Relaxed point defects in LiAl3As2Te2 (P-4m2)

Each is one defect in a periodic cell, named by the atoms that it adds and removes. Nearby atoms may have rearranged, and its site needn't be the most stable one. Unless it was free, the lattice is the bulk crystal's, which may come from another functional.

One interstitial Te atom (Al24As16Li8Te17, charge -1, atomic moments summing to 0.6 μB), loosely relaxed in r2SCAN:
65
Lattice="8.2308 8.2308 0 -8.2308 8.2308 0 0 0 12.3211" pbc="T T T"
Li 0.173 4.063 0.058
Li 3.953 4.073 0.06
Li -8.056 8.284 0.058
Li -4.279 8.274 0.061
Te -6.115 10.29 0.602
Te -2.016 4.112 1.738
Te -2.102 8.233 1.739
Te 6.217 8.234 1.738
Te -2.102 12.346 1.739
Te 2.064 8.349 1.765
Te 2.063 12.228 1.764
Te 2.023 4.633 2.067
Te -6.209 7.719 2.07
Al 2.058 2.06 3.182
Al -2.053 2.058 3.359
Al -2.06 6.173 3.35
Al 6.172 6.174 3.351
Al -2.063 10.289 3.356
Al 2.063 10.289 3.425
Al 2.062 6.56 3.615
Al 2.061 14.019 3.614
As 0.035 2.057 4.682
As -4.148 10.289 4.684
As -4.063 6.098 4.824
As 4.168 6.248 4.824
As -0.053 6.252 4.816
As -0.017 10.29 4.778
As 4.135 10.288 4.785
As -0.052 14.326 4.817
Al 0.018 4.12 6.084
Al 4.096 4.115 6.092
Al -8.213 8.227 6.087
Al -4.133 8.231 6.09
Al -4.076 4.087 6.196
Al -0.031 8.26 6.188
Al 4.155 8.26 6.197
Al -0.031 12.318 6.189
As -2.024 4.127 7.512
As 2.051 4.13 7.487
As -6.178 8.217 7.486
As -2.083 8.22 7.508
As 2.057 8.245 7.538
As 6.206 8.22 7.513
As 2.057 12.333 7.538
As -2.084 12.357 7.508
Al -2.019 10.288 8.806
Al 6.139 10.29 8.817
Al 2.049 2.058 8.854
Al -2.062 6.175 8.916
Al 2.049 6.173 8.903
Al 6.17 6.172 8.915
Al 2.055 10.289 8.939
Al 2.048 14.405 8.902
Te -4.03 10.288 10.336
Te -0.09 2.058 10.385
Te -0.003 6.144 10.534
Te -4.134 6.195 10.526
Te 4.099 6.151 10.525
Te -0.025 10.287 10.511
Te 4.126 10.29 10.512
Te -0.004 14.433 10.534
Li -4.085 4.128 12.306
Li -0.013 8.218 12.313
Li 4.147 8.22 12.305
Li -0.014 12.357 12.311

One interstitial As atom (Al24As17Li8Te16, charge +1), relaxed in r2SCAN:
65
Lattice="8.2308 8.2308 0 -8.2308 8.2308 0 0 0 12.3211" pbc="T T T"
As 0.029 1.993 1.634
Te -2.074 4.098 1.787
Te 2.095 4.067 1.821
Te -2.076 8.234 1.771
Te 2.087 8.226 1.772
Te 6.148 8.244 1.783
Te -6.118 8.273 1.829
Te -2.072 12.343 1.771
Te 2.079 12.352 1.774
Al -2.04 6.199 3.402
Al 2.024 6.2 3.417
Al -2.055 10.289 3.398
Al 2.08 10.288 3.397
Al -2.04 14.371 3.407
Al 2.023 14.366 3.428
Al -1.944 2.062 3.516
Al 2.01 2.066 3.591
As -4.119 6.178 4.743
As 4.11 6.171 4.742
As -0.012 6.177 4.796
As -4.084 10.291 4.822
As 0.009 10.29 4.769
As 4.135 10.29 4.782
As -0.014 14.407 4.8
As 0.007 2.063 5.043
Al 4.095 8.22 6.142
Al 4.096 12.361 6.143
Al 4.135 4.139 6.165
Al -4.095 8.212 6.165
Al -0.004 8.244 6.171
Al -0.004 12.336 6.172
Al -0.005 4.177 6.272
Al -0.005 16.411 6.272
As -2.112 4.177 7.545
As 2.053 8.229 7.541
As 6.119 8.178 7.545
As 2.053 12.352 7.54
As 2.094 4.174 7.553
As -6.137 8.18 7.552
As -2.057 8.226 7.556
As -2.058 12.356 7.555
Al -6.155 10.293 8.83
Al 6.102 10.293 8.809
Al -2.072 10.291 8.919
Al 2.033 10.29 8.908
Al -2.08 6.194 8.969
Al 2.064 6.201 8.961
Al 6.149 6.157 8.965
Al 2.067 14.381 8.957
Te -0.039 2.066 10.303
Te -4.15 10.295 10.503
Te -0.02 10.287 10.528
Te 4.098 10.295 10.494
Te -4.129 6.169 10.593
Te -0.007 6.19 10.562
Te 4.103 6.174 10.592
Te -0.006 14.381 10.554
Li 0.034 0.082 12.107
Li 0.018 4.031 12.145
Li 4.108 8.28 12.247
Li -4.081 8.275 12.25
Li 0.013 8.252 12.319
Li -4.091 12.307 12.27
Li 0.012 12.323 12.317
Li 4.112 12.303 12.268

One interstitial As atom (Al24As17Li8Te16, charge +3), loosely relaxed in r2SCAN:
65
Lattice="8.2308 8.2308 0 -8.2308 8.2308 0 0 0 12.3211" pbc="T T T"
Li 4.071 4.223 0
Li -0.087 4.227 0.12
Li -0.083 12.064 0.083
Li -0.042 14.542 1.388
Te 2.014 4.231 1.734
Te -5.931 8.302 1.661
Te -1.968 8.323 1.743
Te 2.125 8.321 1.723
Te 6.331 8.307 1.704
Te 2.015 12.431 1.737
Te -2.159 4.188 1.78
Te -2.142 12.476 1.781
Al -2.079 2.112 3.355
Al 1.996 2.227 3.356
Al -6.156 6.164 3.44
Al -2.073 6.263 3.351
Al 2.004 6.285 3.355
Al 6.04 6.327 3.4
Al 2.016 10.333 3.369
Al -2.074 10.364 3.362
As -0.034 2.117 4.739
As -0.043 6.256 4.739
As -4.159 10.344 4.718
As 4.089 10.333 4.727
As -0.038 10.359 4.742
As -0.05 14.497 4.712
As -4.116 6.265 4.769
As 4.03 6.26 4.771
Al -0.03 0.072 6.124
Al -4.122 4.15 6.104
Al -0.032 4.196 6.098
Al 4.081 4.187 6.108
Al -4.165 8.316 6.147
Al -0.045 8.302 6.123
Al 4.046 8.306 6.145
Al -0.037 12.416 6.095
As -2.076 4.155 7.516
As 2.018 4.224 7.475
As -2.109 8.294 7.506
As 1.996 8.294 7.522
As 6.139 8.288 7.505
As -2.087 12.423 7.509
As 2.028 12.371 7.458
As -6.235 8.29 7.559
Al 2.036 2.202 8.826
Al -6.15 6.15 8.824
Al -2.079 6.234 8.863
Al 2.01 6.249 8.899
Al 6.039 6.257 8.88
Al -2.117 10.344 8.858
Al 2.012 10.34 8.877
Al 6.041 10.314 8.877
Te -0.061 6.137 10.504
Te -4.158 6.173 10.503
Te 4.055 6.246 10.538
Te -0.073 10.312 10.461
Te 4.041 10.344 10.525
Te -4.196 10.421 10.51
Te -0.02 2.178 10.551
Te -0.001 14.336 10.556
As -6.721 8.288 11.303
Li -3.796 8.294 12.146
Li 0.1 8.233 12.249
Li 4.223 8.298 12.311
Li 4.085 12.371 12.301

One interstitial As atom (Al24As17Li8Te16, charge -1), loosely relaxed in r2SCAN:
65
Lattice="8.2308 8.2308 0 -8.2308 8.2308 0 0 0 12.3211" pbc="T T T"
Li -4.075 4.144 0.033
Li 0.033 4.109 0.037
Li 0.022 8.251 0.046
Li 0 12.419 0.035
Li 8.147 8.211 0.105
Li -3.932 12.525 0.108
Te 5.599 7.371 0.604
Te -2.041 4.149 1.819
Te 2.126 4.148 1.775
Te -6 8.223 1.761
Te -1.997 8.239 1.827
Te 2.095 12.378 1.802
Te 2.025 8.307 1.888
Te -1.954 12.301 1.919
As 6.987 8.47 2.496
Al 6.243 6.331 3.34
Al -6.13 6.202 3.429
Al -2.022 6.192 3.425
Al 2.095 6.194 3.414
Al -6.14 10.296 3.379
Al -2.129 2.149 3.505
Al -2.001 10.266 3.469
Al 2.034 10.364 3.453
As 0.046 2.097 4.806
As -4.069 6.201 4.819
As 0.04 6.186 4.809
As 4.174 6.22 4.751
As -4.089 10.301 4.795
As 0.056 14.377 4.827
As 0.024 10.297 4.863
As 4.069 10.354 4.851
Al -8.174 8.244 6.149
Al -4.054 12.384 6.139
Al 0.056 4.126 6.18
Al -4.083 4.16 6.216
Al 0.038 8.241 6.195
Al -4.077 8.264 6.19
Al 4.141 8.253 6.164
Al 0.067 12.361 6.209
As 2.105 4.108 7.524
As 6.216 8.263 7.53
As -2.006 4.135 7.572
As -6.125 8.265 7.569
As -2.021 8.254 7.585
As 2.085 8.262 7.561
As -2.012 12.358 7.556
As 2.105 12.372 7.581
Al 2.02 6.165 8.842
Al -2.002 2.064 8.94
Al -6.132 6.199 8.926
Al 2.094 10.331 8.942
Al -1.998 14.434 8.903
Al -2.028 6.191 8.959
Al -6.126 10.312 8.969
Al -2.026 10.318 8.969
Te 4.069 6.094 10.375
Te 4.146 10.349 10.524
Te 0.065 14.435 10.506
Te 0.035 2.051 10.576
Te -4.087 6.203 10.563
Te 0.035 6.187 10.562
Te 0.043 10.319 10.58
Te -4.073 10.352 10.605
Li 3.415 8.255 11.919
Li -3.981 8.259 12.314

One interstitial As atom (Al24As17Li8Te16, charge -3), relaxed in r2SCAN:
65
Lattice="8.2308 8.2308 0 -8.2308 8.2308 0 0 0 12.3211" pbc="T T T"
Li -0.131 8.228 0.104
Li 4.108 8.228 0.067
Te -6.311 8.228 1.132
Te -2.038 4.122 1.719
Te 2.092 4.166 1.724
Te -2.036 12.336 1.72
Te 2.092 12.291 1.727
Te 2 8.227 1.799
Te -2.157 8.229 1.941
Te 6.105 8.23 1.899
Al -6.2 6.265 3.208
Al -6.202 10.194 3.207
Al -2.118 2.142 3.442
Al 2.053 6.157 3.416
Al 2.053 10.299 3.416
Al -2.116 14.316 3.442
Al -2.043 6.078 3.474
Al -2.041 10.379 3.476
As -6.051 8.231 4.45
As -0.089 2.235 4.735
As -0.087 14.222 4.737
As -4.037 5.938 4.803
As 0.032 6.188 4.811
As 4.073 6.204 4.815
As 0.034 10.268 4.812
As 4.072 10.253 4.816
As -4.035 10.521 4.804
Al -7.991 8.229 5.957
Al -4.245 8.23 6.028
Al -0.019 4.15 6.191
Al 4.173 4.194 6.223
Al -0.001 8.228 6.187
Al 4.165 8.228 6.191
Al -0.019 12.306 6.192
Al 4.172 12.263 6.222
As -2.112 8.228 7.498
As 6.301 8.229 7.462
As -2.033 4.1 7.626
As 2.066 4.103 7.603
As 2.076 8.228 7.564
As -2.033 12.355 7.627
As 2.066 12.352 7.604
As -6.152 8.228 7.733
Al -2.011 2.015 8.91
Al -2.069 6.188 8.92
Al -2.069 10.267 8.921
Al -2.01 14.442 8.908
Al -6.166 6.182 9.035
Al 2.058 6.171 8.95
Al -6.168 10.273 9.035
Al 2.058 10.284 8.951
Te 4.139 6.208 10.536
Te 4.137 10.248 10.537
Te -0.041 2.089 10.6
Te -4.063 6.141 10.596
Te -0.012 6.21 10.56
Te -0.012 10.246 10.562
Te -4.065 10.316 10.595
Te -0.041 14.366 10.597
Li 7.909 8.227 12.217
Li 0.024 4.149 12.318
Li 4.153 4.162 12.302
Li -4.001 8.229 12.278
Li 0.027 12.308 12.319
Li 4.149 12.295 12.303

One interstitial As atom (Al24As17Li8Te16, charge +2, atomic moments summing to 0.5 μB), relaxed in r2SCAN:
65
Lattice="8.2308 8.2308 0 -8.2308 8.2308 0 0 0 12.3211" pbc="T T T"
Li -0.013 4.165 0.101
Li -0.013 12.123 0.07
Li 0.063 14.802 1.296
Te -2.021 8.32 1.723
Te 2.084 8.323 1.722
Te 6.241 8.302 1.718
Te -2.103 4.187 1.76
Te 2.067 4.188 1.757
Te -2.092 12.47 1.754
Te 2.06 12.48 1.755
Te -5.992 8.296 1.886
Al -2.059 6.263 3.342
Al 2.02 6.269 3.342
Al -2.068 10.364 3.347
Al 2.023 10.358 3.35
Al -2.063 2.123 3.352
Al 2.033 2.193 3.424
Al 6.077 6.295 3.394
Al -6.119 6.214 3.493
As -0.024 6.251 4.735
As 4.096 10.345 4.711
As -0.027 10.361 4.733
As -0.038 14.483 4.735
As -0.032 2.13 4.758
As -4.068 6.234 4.8
As 4.05 6.251 4.755
As -4.116 10.356 4.753
Al -0.02 0.071 6.119
Al -4.106 4.145 6.116
Al -0.022 4.195 6.115
Al 4.098 4.187 6.112
Al -4.124 8.304 6.146
Al -0.032 8.302 6.117
Al 4.052 8.306 6.112
Al -0.026 12.413 6.107
As -2.069 4.167 7.519
As 2.039 4.207 7.483
As -6.208 8.289 7.519
As -2.079 8.291 7.523
As 2.012 8.291 7.509
As 6.131 8.286 7.481
As -2.082 12.407 7.503
As 2.045 12.374 7.465
Al 2.085 2.158 8.829
Al -6.112 6.186 8.821
Al 5.996 6.244 8.831
Al 6.014 10.322 8.837
Al -2.085 6.228 8.891
Al 2.007 6.24 8.889
Al -2.11 10.346 8.879
Al 2.014 10.339 8.873
Te -0.065 2.205 10.443
Te -0.058 14.255 10.418
Te -0.044 6.13 10.514
Te -4.14 6.206 10.515
Te 4.045 6.247 10.528
Te -0.054 10.305 10.476
Te 4.043 10.34 10.518
Te -4.157 10.377 10.51
As -7.186 8.238 11.369
Li -4.052 8.293 12.246
Li -4.11 4.161 12.285
Li 4.107 4.191 12.286
Li 0.037 8.225 12.261
Li 4.16 8.294 12.3

One interstitial As atom (Al24As17Li8Te16, charge -2, atomic moments summing to 0.5 μB), relaxed in r2SCAN:
65
Lattice="8.2308 8.2308 0 -8.2308 8.2308 0 0 0 12.3211" pbc="T T T"
Li -4.098 8.227 0.004
Li -0.15 8.228 0.096
Li 4.069 8.228 0.056
Te -6.363 8.22 1.318
Te -2.019 4.123 1.7
Te 2.112 4.182 1.73
Te -2.019 12.334 1.701
Te 2.113 12.269 1.732
Te 1.972 8.227 1.798
Te -2.189 8.23 1.919
Te 6.068 8.229 1.891
Al -2.114 2.143 3.414
Al 2.049 2.142 3.379
Al -2.036 6.085 3.442
Al 2.056 6.174 3.419
Al 2.056 10.279 3.42
Al -2.036 10.374 3.443
Al -2.114 14.314 3.415
Al 2.049 14.316 3.374
As -6.063 8.229 4.329
As -0.105 2.264 4.761
As -4.015 5.926 4.826
As 0.023 6.192 4.805
As 4.087 6.202 4.81
As 0.023 10.264 4.805
As 4.088 10.255 4.811
As -4.014 10.532 4.827
As -0.103 14.193 4.76
Al -8.042 8.229 5.893
Al -4.173 8.229 5.976
Al -0.035 4.182 6.217
Al 0.007 8.228 6.185
Al 4.168 8.228 6.191
Al 4.177 12.239 6.249
Al -0.035 12.276 6.216
Al 4.178 4.219 6.25
As -2.098 8.229 7.498
As 6.302 8.229 7.456
As 2.062 4.128 7.591
As -6.146 8.229 7.585
As 2.08 8.229 7.563
As 2.062 12.328 7.591
As -2.036 4.103 7.655
As -2.036 12.353 7.655
Al -1.999 2.004 8.92
Al -2.072 6.2 8.939
Al -2.071 10.257 8.939
Al -2 14.453 8.92
Al -6.164 6.187 8.951
Al 2.061 6.182 8.963
Al -6.163 10.27 8.952
Al 2.062 10.276 8.965
Te 4.147 6.205 10.542
Te 4.149 10.253 10.543
Te 0.007 2.054 10.574
Te -4.105 6.173 10.568
Te -0.013 6.206 10.571
Te -4.105 10.282 10.57
Te -0.012 10.252 10.572
Te 0.006 14.404 10.573
Li -4.07 4.095 12.279
Li 0.057 4.117 12.3
Li 7.899 8.228 12.252
Li 0.058 12.341 12.301
Li -4.069 12.363 12.278

One interstitial Al atom (Al25As16Li8Te16, charge +3), loosely relaxed in r2SCAN:
65
Lattice="8.2308 8.2308 0 -8.2308 8.2308 0 0 0 12.3211" pbc="T T T"
Te 2.083 4.128 1.747
Te 2.083 12.334 1.748
Te -2.032 4.125 1.758
Te -6.027 8.23 1.82
Te -2.086 8.23 1.766
Te 2.126 8.23 1.761
Te -2.032 12.337 1.758
Te 6.052 8.23 1.854
Al -8.214 8.231 3.207
Al 2.196 2.2 3.434
Al 6.028 6.031 3.446
Al -2.051 6.178 3.376
Al 2.056 6.177 3.374
Al -2.051 10.284 3.376
Al 2.056 10.284 3.372
Al 6.027 10.429 3.445
Al 2.195 14.26 3.436
As -0.001 1.997 4.729
As 0.002 6.187 4.74
As 0.002 10.273 4.739
As -0.001 14.465 4.73
As -4.059 6.163 4.827
As 4.049 6.163 4.84
As -4.059 10.298 4.826
As 4.048 10.299 4.839
Al 4.104 4.112 6.211
Al -0.007 4.224 6.205
Al -4.101 8.231 6.193
Al -0.005 8.23 6.157
Al 4.085 8.231 6.202
Al -0.007 12.235 6.205
Al 4.104 12.349 6.212
Al 8.225 8.232 6.298
As -2.054 4.094 7.547
As -2.048 8.231 7.547
As -2.054 12.366 7.546
As 2.03 4.095 7.551
As -6.158 8.231 7.571
As 2.027 8.231 7.555
As 6.141 8.231 7.572
As 2.03 12.366 7.551
Al -2.05 6.176 8.924
Al 2.015 6.174 8.93
Al -2.05 10.286 8.925
Al 2.016 10.288 8.932
Al 2.025 14.406 8.949
Al 2.025 2.055 8.951
Al 6.168 6.173 8.951
Al 6.168 10.287 8.952
Te -4.129 6.128 10.507
Te 4.088 6.131 10.511
Te -4.128 10.328 10.509
Te 4.089 10.326 10.514
Te -0.02 2.072 10.567
Te -0.023 6.177 10.551
Te -0.023 10.285 10.552
Te -0.02 14.389 10.564
Li -3.893 8.226 12.07
Li 3.997 8.227 12.093
Li -8.215 8.229 12.24
Li -4.079 4.115 12.295
Li 0.029 4.13 12.285
Li 0.027 8.231 12.312
Li -4.077 12.343 12.294
Li 0.029 12.334 12.284

One interstitial Al atom (Al25As16Li8Te16, charge +2, atomic moments summing to 0.4 μB), relaxed in r2SCAN:
65
Lattice="8.2308 8.2308 0 -8.2308 8.2308 0 0 0 12.3211" pbc="T T T"
Li 0.013 8.231 0.002
Te -2.034 4.139 1.763
Te 2.084 4.142 1.755
Te -6.02 8.23 1.803
Te -2.089 8.231 1.774
Te 2.096 8.23 1.77
Te 6.044 8.231 1.791
Te -2.034 12.322 1.763
Te 2.084 12.319 1.755
Al -8.225 8.23 3.209
Al -2.177 2.18 3.431
Al 2.17 2.196 3.435
Al -2.049 6.183 3.392
Al 2.048 6.185 3.389
Al -2.049 10.278 3.392
Al 2.048 10.276 3.388
Al -2.177 14.282 3.431
Al 2.17 14.265 3.436
As -0.005 2.066 4.749
As -0.005 14.395 4.75
As -4.069 6.161 4.826
As 0 6.217 4.758
As 4.063 6.166 4.827
As 0 10.244 4.757
As -4.069 10.3 4.826
As 4.062 10.295 4.827
Al 4.109 4.117 6.214
Al 0.001 4.231 6.174
Al -4.112 8.231 6.194
Al -0.003 8.231 6.173
Al 4.096 8.231 6.2
Al 8.221 8.231 6.203
Al 0.002 12.229 6.174
Al 4.109 12.343 6.214
As -6.184 8.231 7.549
As -2.047 12.352 7.55
As -2.047 4.108 7.55
As 2.034 4.114 7.557
As -2.057 8.231 7.557
As 2.04 8.231 7.565
As 6.164 8.23 7.553
As 2.034 12.346 7.556
Al -2.059 2.059 8.936
Al 2.026 2.059 8.932
Al -2.056 6.171 8.931
Al 2.03 6.172 8.941
Al -2.056 10.289 8.932
Al 2.03 10.288 8.942
Al -2.058 14.401 8.935
Al 2.025 14.402 8.93
Te -4.139 6.136 10.512
Te 4.105 6.143 10.524
Te -4.138 10.32 10.514
Te 4.104 10.315 10.526
Te -0.016 2.072 10.556
Te -0.02 6.179 10.557
Te -0.02 10.282 10.557
Te -0.016 14.389 10.556
Li -3.906 8.227 12.096
Li 3.973 8.229 12.123
Li -8.208 8.23 12.239
Li -4.078 4.116 12.301
Li 0.029 4.127 12.294
Li -4.078 12.342 12.301
Li 0.029 12.336 12.294

Te in place of one Li atom (Al24As16Li7Te17, charge +1), loosely relaxed in r2SCAN:
64
Lattice="8.2308 8.2308 0 -8.2308 8.2308 0 0 0 12.3211" pbc="T T T"
Li 4.072 4.124 0.029
Li 0.106 8.262 0.013
Li 4.075 12.337 0.03
Li -0.084 4.225 0.134
Li 4.323 8.235 0.098
Li -0.081 12.271 0.155
Te -2.142 4.099 1.825
Te 2.002 4.103 1.797
Te -1.967 8.236 1.766
Te 2.164 8.23 1.766
Te 2.009 12.348 1.802
Te -2.146 12.366 1.827
Te 6.343 8.229 1.889
Te -5.921 8.225 1.952
Al -2.075 6.184 3.388
Al 2.036 6.185 3.387
Al 6.137 6.199 3.442
Al -2.073 10.282 3.392
Al 2.041 10.27 3.395
Al 6.142 10.263 3.439
Al 2.019 2.101 3.467
Al 2.015 14.353 3.468
As -0.031 2.069 4.828
As -4.126 6.179 4.791
As -0.02 6.183 4.774
As 4.076 6.185 4.785
As -4.124 10.285 4.795
As -0.018 10.279 4.779
As 4.083 10.281 4.789
As -0.034 14.391 4.828
Al -4.111 4.111 6.13
Al 4.116 4.129 6.129
Al 0.003 4.137 6.166
Al -4.139 8.231 6.168
Al -0.027 8.23 6.163
Al 4.062 8.232 6.159
Al 8.214 8.23 6.176
Al 0.002 12.327 6.168
As -2.075 4.144 7.529
As 2.079 4.168 7.516
As 6.135 8.23 7.541
As -2.078 12.327 7.528
As 2.079 12.306 7.516
As -6.198 8.233 7.567
As -2.086 8.234 7.552
As 2.023 8.234 7.56
Al -6.1 10.339 8.849
Al -6.095 6.131 8.856
Al -2.09 6.184 8.929
Al 2.042 6.192 8.941
Al 6.012 6.161 8.863
Al -2.093 10.288 8.924
Al 2.041 10.281 8.936
Al 6.008 10.304 8.854
Te -0.047 2.391 10.339
Te -0.038 14.102 10.364
Te -0.034 6.192 10.541
Te -0.035 10.318 10.534
Te -4.128 6.148 10.558
Te 4.077 6.196 10.586
Te -4.133 10.318 10.551
Te 4.074 10.268 10.581
Te -7.519 8.255 11.649
Li -4.03 8.236 12.281

Te in place of one Li atom (Al24As16Li7Te17, charge -1), relaxed in r2SCAN:
64
Lattice="8.2308 8.2308 0 -8.2308 8.2308 0 0 0 12.3211" pbc="T T T"
Li 4.321 8.198 0.029
Li 0.069 3.893 0.069
Te -7.128 9.144 0.056
Te -1.993 8.225 1.705
Te -2.083 4.058 1.758
Te 2.164 8.208 1.759
Te 6.352 8.151 1.825
Te -2.111 12.326 1.777
Te 1.988 12.315 1.775
Te 2.057 4.111 1.862
Te -5.708 8.132 2.272
Al -2.085 6.155 3.328
Al 2.046 6.176 3.41
Al 6.099 6.154 3.401
Al 2.042 10.249 3.376
Al 6.143 10.212 3.372
Al -2.064 10.255 3.364
Al 2.059 2.107 3.54
Al 1.962 14.222 3.547
As -0.046 6.166 4.748
As -0.056 2.05 4.807
As -4.117 6.123 4.784
As 4.076 6.17 4.791
As -4.076 10.304 4.836
As -0.015 10.255 4.767
As 4.086 10.279 4.773
As -0.099 14.336 4.834
Al -0.037 8.198 6.15
Al 4.054 8.216 6.14
Al -0.033 4.121 6.154
Al 4.133 4.138 6.16
Al -4.128 8.198 6.152
Al 8.19 8.203 6.16
Al -0.016 12.296 6.183
Al 4.098 12.33 6.169
As -2.1 4.117 7.537
As 2.059 4.168 7.482
As -6.195 8.193 7.509
As -2.074 8.182 7.549
As 6.095 8.155 7.493
As -2.067 12.326 7.523
As 2.007 8.221 7.552
As 2.037 12.337 7.56
Al 6.019 10.22 8.788
Al -6.139 10.311 8.779
Al -2.044 10.277 8.868
Al 2.014 10.282 8.936
Al -2.096 14.346 8.92
Al -2.102 6.149 8.979
Al 2.001 6.171 8.952
Al 1.951 14.401 8.959
Te -0.083 2.337 10.156
Te -4.094 10.335 10.406
Te 4.065 6.157 10.545
Te 4.08 10.259 10.537
Te -0.036 10.357 10.55
Te -0.116 14.583 10.523
Te -4.193 6.182 10.557
Te -0.04 6.184 10.607
Li -4.331 8.36 12.191
Li 4.051 4.057 12.309
Li 0.115 8.292 12.305
Li 4.084 12.345 12.317
Li -0.068 12.505 12.271

Te in place of one Li atom (Al24As16Li7Te17, charge +2, atomic moments summing to 0.6 μB), relaxed in r2SCAN:
64
Lattice="8.2308 8.2308 0 -8.2308 8.2308 0 0 0 12.3211" pbc="T T T"
Li 4.071 4.116 0.02
Li 4.073 12.348 0.019
Li -0.053 4.258 0.137
Li -0.053 12.22 0.146
Te -2.128 4.126 1.796
Te 2.022 4.107 1.799
Te -1.906 8.235 1.772
Te 2.188 8.233 1.797
Te 6.131 8.233 1.775
Te -2.131 12.342 1.798
Te 2.025 12.356 1.802
Te -5.833 8.232 2.004
Al -2.07 2.085 3.406
Al -2.057 6.187 3.396
Al 2.049 6.172 3.405
Al -2.057 10.28 3.397
Al 2.05 10.293 3.408
Al -2.071 14.383 3.407
Al 2.055 2.132 3.49
Al 2.054 14.333 3.49
As -0.026 2.054 4.795
As -4.099 6.178 4.81
As -0.01 6.181 4.778
As 4.105 6.187 4.779
As -4.1 10.29 4.812
As -0.01 10.285 4.779
As 4.107 10.282 4.78
As -0.027 14.413 4.795
Al -4.1 4.108 6.148
Al 4.129 4.131 6.147
Al -0.012 4.128 6.151
Al -4.137 8.234 6.185
Al -0.027 8.233 6.162
Al 4.078 8.234 6.159
Al 8.208 8.233 6.171
Al -0.013 12.34 6.152
As -2.065 4.136 7.544
As 2.057 4.144 7.508
As 2.027 8.235 7.54
As 6.143 8.233 7.547
As -2.067 12.334 7.543
As 2.058 12.327 7.507
As -6.214 8.234 7.57
As -2.084 8.234 7.555
Al -6.123 6.139 8.872
Al -2.1 6.187 8.93
Al 2.023 6.185 8.908
Al 6.022 6.169 8.87
Al -6.124 10.331 8.87
Al -2.102 10.283 8.929
Al 2.022 10.287 8.906
Al 6.02 10.299 8.867
Te -0.068 2.362 10.425
Te -0.065 14.113 10.433
Te -0.034 6.179 10.525
Te -0.036 10.308 10.523
Te 4.051 10.311 10.549
Te -4.148 6.161 10.56
Te 4.053 6.154 10.552
Te -4.151 10.306 10.559
Te -7.616 8.241 11.913
Li 4.16 8.233 12.225
Li -3.961 8.234 12.279
Li 0.152 8.245 12.296

As in place of one Li atom (Al24As17Li7Te16, charge -2), relaxed in r2SCAN:
64
Lattice="8.2308 8.2308 0 -8.2308 8.2308 0 0 0 12.3211" pbc="T T T"
Li 0.03 8.3 0.011
Li 4.099 12.342 0.01
Li 4.315 8.203 0.063
Li 0.1 3.61 0.188
Te -2.091 8.224 1.718
Te -2.073 4.061 1.771
Te 6.414 8.149 1.803
Te 2.13 8.198 1.759
Te -2.087 12.327 1.781
Te 2.013 12.318 1.799
Te 2.079 4.08 1.855
Te -5.96 8.152 2.098
Al -2.088 6.162 3.331
Al 2.055 6.15 3.403
Al 6.111 6.167 3.403
Al -2.068 10.248 3.366
Al 2.054 10.24 3.381
Al 6.173 10.203 3.37
Al -6.165 10.281 3.498
Al 1.994 14.295 3.521
As -0.041 6.169 4.743
As -0.03 2.049 4.815
As -4.113 6.127 4.786
As 4.08 6.172 4.786
As -0.007 10.244 4.766
As -4.082 10.292 4.834
As 4.103 10.261 4.778
As -0.074 14.336 4.83
Al -0.026 4.123 6.154
Al -4.103 8.191 6.155
Al -0.013 8.193 6.156
Al 4.074 8.199 6.157
Al -0.013 12.292 6.176
Al 4.11 12.334 6.166
Al -4.079 12.369 6.155
Al -0.029 16.431 6.166
As -2.091 4.112 7.539
As 2.078 4.181 7.472
As 6.112 8.146 7.508
As -6.17 8.19 7.503
As -2.052 12.314 7.535
As -2.046 8.175 7.562
As 2.025 8.221 7.57
As 2.039 12.335 7.564
Al 6.072 10.212 8.802
Al -6.126 10.314 8.766
Al -2.036 10.268 8.887
Al -2.066 6.139 8.991
Al 2.032 6.166 8.97
Al 2.038 10.284 8.951
Al -2.029 14.336 8.95
Al 1.968 14.41 8.968
Te -0.029 2.335 10.152
Te -4.103 10.339 10.413
Te 4.109 10.259 10.545
Te -4.17 6.172 10.558
Te -0.012 6.169 10.625
Te 4.105 6.166 10.558
Te -0.02 10.39 10.562
Te -0.062 14.739 10.579
Li -4.851 8.381 11.998
As 0.941 1.069 12.302
Li -4.167 12.283 12.314
Li -0.033 12.578 12.276

As in place of one Li atom (Al24As17Li7Te16, charge +1, atomic moments summing to 0.5 μB), relaxed in r2SCAN:
64
Lattice="8.2308 8.2308 0 -8.2308 8.2308 0 0 0 12.3211" pbc="T T T"
As -8.068 8.238 0.449
Te -2.055 4.127 1.748
Te -2.055 12.342 1.748
Te 2.051 4.11 1.759
Te -2.014 8.235 1.763
Te 2.156 8.233 1.755
Te 6.118 8.234 1.827
Te 2.05 12.357 1.759
Te -5.935 8.234 1.996
Al -2.056 2.155 3.43
Al -2.046 6.175 3.377
Al 2.057 6.173 3.368
Al -2.046 10.295 3.378
Al 2.057 10.295 3.368
Al -2.056 14.315 3.43
Al 2.078 2.17 3.485
Al 2.078 14.298 3.484
As -0.006 2.072 4.789
As -4.082 6.166 4.799
As 0.005 6.185 4.756
As 4.101 6.169 4.766
As -4.082 10.304 4.798
As 0.006 10.284 4.756
As 4.101 10.3 4.766
As -0.006 14.397 4.789
Al 4.089 8.234 6.137
Al -4.112 4.117 6.173
Al -0.006 4.143 6.16
Al 4.119 4.122 6.173
Al -4.115 8.235 6.169
Al -0.009 8.234 6.151
Al 8.216 8.235 6.16
Al -0.007 12.326 6.16
As -2.064 4.134 7.535
As 2.046 4.126 7.535
As -6.188 8.234 7.525
As -2.062 8.234 7.546
As 2.041 8.235 7.534
As 6.14 8.235 7.502
As -2.065 12.335 7.536
As 2.046 12.344 7.535
Al 2.033 2.059 8.901
Al -2.079 6.181 8.933
Al 2.024 6.18 8.919
Al 6.123 6.177 8.867
Al -2.079 10.288 8.933
Al 2.024 10.29 8.919
Al 6.123 10.292 8.867
Al 2.032 14.41 8.902
Te -0.068 2.078 10.468
Te -4.156 6.171 10.529
Te -0.025 6.161 10.543
Te 4.089 6.159 10.509
Te -4.156 10.299 10.529
Te -0.024 10.309 10.543
Te 4.089 10.311 10.509
Te -0.068 14.393 10.469
Li -4.036 8.235 12.245
Li 4.137 8.235 12.185
Li -4.115 4.119 12.298
Li 0.007 4.084 12.299
Li 4.116 4.12 12.298
Li 0.069 8.235 12.299
Li 0.007 12.386 12.299
